Relaxed surfaces of YTl2 (Cmmm)

Miller indices refer to the conventional cell with roughly a = 4.7 Å, b = 14.7 Å, c = 4.7 Å. A slab's termination, or an adsorbate's site, needn't be the most stable one. Unless it was free, the lattice is the bulk crystal's, which may come from another functional.

A (010) slab (4 Tl and 2 Y atoms), relaxed in RPBE with the first 3 atoms held:
6
Lattice="4.7578 0 0 0 4.7912 0 0 0 20.4809" pbc="T T F"
Tl 2.379 2.396 6.294
Tl 0 0 6.427
Y 0 2.396 8.721
Tl 2.379 0 9.048
Y 0 0 11.351
Tl 2.379 2.396 11.386

A (010) slab with O added as an adsorbate (1 O, 8 Tl and 4 Y atoms), relaxed in RPBE with the first 6 atoms held:
13
Lattice="4.7578 4.7912 0 -4.7578 4.7912 0 0 0 20.4809" pbc="T T F"
Tl -2.379 2.396 6.294
Tl 2.379 2.396 6.294
Tl 0 0 6.427
Tl 0 4.791 6.427
Y 0 2.396 8.721
Y 0 7.187 8.721
Tl -2.379 4.791 9.159
Tl 2.379 4.791 9.159
O 0 2.396 10.863
Y 0 0.357 11.454
Y 0 4.434 11.454
Tl -1.773 7.187 11.769
Tl 1.773 7.187 11.769

A (010) slab with O added as an adsorbate (1 O, 8 Tl and 4 Y atoms), relaxed in RPBE with the first 6 atoms held:
13
Lattice="4.7578 4.7912 0 -4.7578 4.7912 0 0 0 20.4809" pbc="T T F"
Tl -2.379 2.396 6.294
Tl 2.379 2.396 6.294
Tl 0 0 6.427
Tl 0 4.791 6.427
Y 0 2.396 8.721
Y 0 7.187 8.721
Tl 2.379 4.791 8.734
Tl -2.379 4.791 8.931
Tl 2.379 2.984 11.32
Tl 2.379 6.597 11.321
Y -4.189 4.791 11.641
Y -0.568 4.791 11.641
O -2.379 4.79 12.61

A (010) slab (8 Tl and 4 Y atoms), relaxed in RPBE with the first 6 atoms held:
12
Lattice="4.7578 4.7912 0 -4.7578 4.7912 0 0 0 20.4809" pbc="T T F"
Tl -2.379 2.396 6.294
Tl 2.379 2.396 6.294
Tl 0 0 6.427
Tl 0 4.791 6.427
Y 0 2.396 8.721
Y 0 7.187 8.721
Tl -2.379 4.791 9.033
Tl 2.379 4.791 9.033
Y 0 0.004 11.341
Y 0 4.787 11.341
Tl -2.373 2.396 11.403
Tl 2.373 2.396 11.403
